Relaxed structures from a DFT study of the reaction GeH4(g) → GeH3* + H* (dissociative adsorption) at the two atoms of one dimer (bare Ge and bare Ge) on clean Ge(001)-2×1, strained by +1.5% in its plane

They can include metastable forms and reference structures, such as a clean host or a free molecule. Learned potentials proposed many of the starting structures, and made any amorphous part.

A slab (Ge113H36), relaxed in r2SCAN+rVV10 with the first 64 atoms held:
149
Lattice="16.241 0 0 0 16.241 0 0 0 25" pbc="T T F"
H 2.03 0.848 6
H 6.09 0.848 6
H 10.151 0.848 6
H 14.211 0.848 6
H 2.03 3.212 6
H 6.09 3.212 6
H 10.151 3.212 6
H 14.211 3.212 6
H 2.03 4.908 6
H 6.09 4.908 6
H 10.151 4.908 6
H 14.211 4.908 6
H 2.03 7.272 6
H 6.09 7.272 6
H 10.151 7.272 6
H 14.211 7.272 6
H 2.03 8.969 6
H 6.09 8.969 6
H 10.151 8.969 6
H 14.211 8.969 6
H 2.03 11.333 6
H 6.09 11.333 6
H 10.151 11.333 6
H 14.211 11.333 6
H 2.03 13.029 6
H 6.09 13.029 6
H 10.151 13.029 6
H 14.211 13.029 6
H 2.03 15.393 6
H 6.09 15.393 6
H 10.151 15.393 6
H 14.211 15.393 6
Ge 2.03 2.03 6.987
Ge 6.09 2.03 6.987
Ge 10.151 2.03 6.987
Ge 14.211 2.03 6.987
Ge 2.03 6.09 6.987
Ge 6.09 6.09 6.987
Ge 10.151 6.09 6.987
Ge 14.211 6.09 6.987
Ge 2.03 10.151 6.987
Ge 6.09 10.151 6.987
Ge 10.151 10.151 6.987
Ge 14.211 10.151 6.987
Ge 2.03 14.211 6.987
Ge 6.09 14.211 6.987
Ge 10.151 14.211 6.987
Ge 14.211 14.211 6.987
Ge 0 2.03 8.387
Ge 4.06 2.03 8.387
Ge 8.12 2.03 8.387
Ge 12.181 2.03 8.387
Ge 0 6.09 8.387
Ge 4.06 6.09 8.387
Ge 8.12 6.09 8.387
Ge 12.181 6.09 8.387
Ge 0 10.151 8.387
Ge 4.06 10.151 8.387
Ge 8.12 10.151 8.387
Ge 12.181 10.151 8.387
Ge 0 14.211 8.387
Ge 4.06 14.211 8.387
Ge 8.12 14.211 8.387
Ge 12.181 14.211 8.387
Ge 4.126 0 9.779
Ge 8.108 0 9.784
Ge 12.243 0 9.779
Ge 16.227 0 9.785
Ge 4.074 4.06 9.785
Ge 8.059 4.061 9.78
Ge 12.195 4.057 9.779
Ge 16.175 4.061 9.779
Ge 4.125 8.12 9.778
Ge 8.108 8.121 9.783
Ge 12.243 8.12 9.776
Ge 16.226 8.121 9.784
Ge 4.074 12.18 9.785
Ge 8.059 12.18 9.78
Ge 12.195 12.183 9.779
Ge 16.175 12.181 9.779
Ge 2.067 0 11.08
Ge 10.186 -0.001 11.084
Ge 1.993 4.06 11.08
Ge 10.121 4.055 11.077
Ge 2.066 8.121 11.078
Ge 10.188 8.119 11.078
Ge 1.993 12.18 11.08
Ge 10.122 12.182 11.077
Ge 6.12 0 11.278
Ge 14.237 0 11.277
Ge 6.063 4.062 11.279
Ge 14.179 4.06 11.274
Ge 6.118 8.121 11.275
Ge 14.236 8.121 11.274
Ge 6.063 12.18 11.279
Ge 14.179 12.183 11.274
Ge 10.146 6.082 12.438
Ge 10.145 10.156 12.44
Ge 2.028 2.031 12.454
Ge 10.149 2.029 12.456
Ge 2.027 6.092 12.451
Ge 2.027 10.149 12.454
Ge 2.029 14.21 12.451
Ge 10.149 14.209 12.453
Ge 6.091 2.031 12.727
Ge 14.205 2.031 12.725
Ge 6.091 6.094 12.729
Ge 14.195 6.089 12.721
Ge 6.09 10.148 12.727
Ge 14.194 10.153 12.719
Ge 6.092 14.21 12.729
Ge 14.205 14.212 12.727
Ge 3.964 1.907 14.042
Ge 12.08 1.91 14.046
Ge 0.091 2.154 14.04
Ge 8.215 2.159 14.048
Ge 0.083 5.961 14.031
Ge 8.238 5.968 14.007
Ge 3.959 6.215 14.044
Ge 12.07 6.225 14.039
Ge 3.961 10.029 14.045
Ge 12.07 10.02 14.04
Ge 0.081 10.282 14.031
Ge 8.235 10.274 14.01
Ge 0.093 14.088 14.038
Ge 8.218 14.083 14.046
Ge 3.963 14.337 14.041
Ge 12.078 14.336 14.045
Ge 0.991 0 14.813
Ge 9.114 0.001 14.819
Ge 3.062 4.059 14.814
Ge 11.176 4.069 14.804
Ge 0.961 8.122 14.798
Ge 3.062 12.185 14.814
Ge 11.177 12.177 14.805
Ge 9.083 8.121 14.901
Ge 3.394 0.001 15.627
Ge 11.516 0.002 15.628
Ge 0.658 4.062 15.622
Ge 8.78 4.079 15.616
Ge 3.353 8.122 15.615
Ge 0.658 12.181 15.622
Ge 8.78 12.164 15.617
Ge 11.547 8.123 15.663
H 6.242 6.896 16.601
H 6.287 9.423 16.72
H 8.394 8.118 16.755
Ge 6.879 8.122 17.224
H 6.934 8.049 18.741

A slab (Ge113H36), relaxed in r2SCAN+rVV10 with the first 64 atoms held:
149
Lattice="16.241 0 0 0 16.241 0 0 0 25" pbc="T T F"
H 2.03 0.848 6
H 6.09 0.848 6
H 10.151 0.848 6
H 14.211 0.848 6
H 2.03 3.212 6
H 6.09 3.212 6
H 10.151 3.212 6
H 14.211 3.212 6
H 2.03 4.908 6
H 6.09 4.908 6
H 10.151 4.908 6
H 14.211 4.908 6
H 2.03 7.272 6
H 6.09 7.272 6
H 10.151 7.272 6
H 14.211 7.272 6
H 2.03 8.969 6
H 6.09 8.969 6
H 10.151 8.969 6
H 14.211 8.969 6
H 2.03 11.333 6
H 6.09 11.333 6
H 10.151 11.333 6
H 14.211 11.333 6
H 2.03 13.029 6
H 6.09 13.029 6
H 10.151 13.029 6
H 14.211 13.029 6
H 2.03 15.393 6
H 6.09 15.393 6
H 10.151 15.393 6
H 14.211 15.393 6
Ge 2.03 2.03 6.987
Ge 6.09 2.03 6.987
Ge 10.151 2.03 6.987
Ge 14.211 2.03 6.987
Ge 2.03 6.09 6.987
Ge 6.09 6.09 6.987
Ge 10.151 6.09 6.987
Ge 14.211 6.09 6.987
Ge 2.03 10.151 6.987
Ge 6.09 10.151 6.987
Ge 10.151 10.151 6.987
Ge 14.211 10.151 6.987
Ge 2.03 14.211 6.987
Ge 6.09 14.211 6.987
Ge 10.151 14.211 6.987
Ge 14.211 14.211 6.987
Ge 0 2.03 8.387
Ge 4.06 2.03 8.387
Ge 8.12 2.03 8.387
Ge 12.181 2.03 8.387
Ge 0 6.09 8.387
Ge 4.06 6.09 8.387
Ge 8.12 6.09 8.387
Ge 12.181 6.09 8.387
Ge 0 10.151 8.387
Ge 4.06 10.151 8.387
Ge 8.12 10.151 8.387
Ge 12.181 10.151 8.387
Ge 0 14.211 8.387
Ge 4.06 14.211 8.387
Ge 8.12 14.211 8.387
Ge 12.181 14.211 8.387
Ge 4.126 0 9.78
Ge 8.108 0 9.784
Ge 12.244 0 9.779
Ge 16.226 0 9.785
Ge 4.074 4.06 9.784
Ge 8.058 4.061 9.78
Ge 12.195 4.057 9.779
Ge 16.175 4.06 9.779
Ge 4.125 8.121 9.778
Ge 8.108 8.121 9.783
Ge 12.244 8.121 9.776
Ge 16.226 8.121 9.784
Ge 4.074 12.18 9.785
Ge 8.058 12.18 9.781
Ge 12.195 12.183 9.779
Ge 16.175 12.181 9.779
Ge 2.067 0 11.079
Ge 10.186 0 11.083
Ge 1.992 4.06 11.079
Ge 10.121 4.056 11.077
Ge 2.067 8.122 11.079
Ge 10.187 8.121 11.077
Ge 1.993 12.18 11.079
Ge 10.121 12.183 11.078
Ge 6.12 0 11.279
Ge 14.237 0 11.278
Ge 6.062 4.061 11.28
Ge 14.178 4.059 11.274
Ge 6.118 8.121 11.276
Ge 14.236 8.121 11.275
Ge 6.062 12.18 11.28
Ge 14.178 12.182 11.275
Ge 10.145 6.085 12.435
Ge 10.145 10.156 12.44
Ge 2.027 14.211 12.45
Ge 2.026 2.03 12.452
Ge 10.147 2.029 12.455
Ge 2.026 6.092 12.451
Ge 2.027 10.151 12.455
Ge 10.149 14.211 12.453
Ge 6.089 2.031 12.728
Ge 14.204 2.03 12.726
Ge 6.089 6.094 12.729
Ge 14.193 6.089 12.721
Ge 6.09 10.148 12.729
Ge 14.194 10.153 12.72
Ge 6.091 14.21 12.73
Ge 14.204 14.211 12.728
Ge 3.961 1.905 14.041
Ge 12.078 1.906 14.046
Ge 0.09 2.152 14.039
Ge 8.214 2.157 14.047
Ge 0.082 5.96 14.03
Ge 8.238 5.968 14.005
Ge 3.957 6.214 14.044
Ge 12.067 6.224 14.038
Ge 3.961 10.028 14.047
Ge 12.069 10.018 14.04
Ge 0.081 10.282 14.032
Ge 8.236 10.272 14.01
Ge 0.093 14.086 14.038
Ge 8.217 14.082 14.047
Ge 3.96 14.337 14.04
Ge 12.077 14.335 14.045
Ge 0.99 -0.001 14.812
Ge 9.114 0 14.819
Ge 3.059 4.058 14.812
Ge 11.174 4.065 14.801
Ge 0.96 8.121 14.797
Ge 3.06 12.183 14.814
Ge 11.175 12.175 14.803
Ge 9.081 8.119 14.904
Ge 3.392 0.001 15.626
Ge 11.515 0.001 15.629
Ge 0.657 4.061 15.621
Ge 8.78 4.078 15.612
Ge 3.349 8.12 15.615
Ge 0.657 12.18 15.623
Ge 8.782 12.162 15.615
Ge 11.547 8.121 15.665
H 6.234 6.868 16.618
H 6.256 9.396 16.717
H 8.374 8.111 16.756
Ge 6.86 8.105 17.232
H 6.92 8.045 18.75
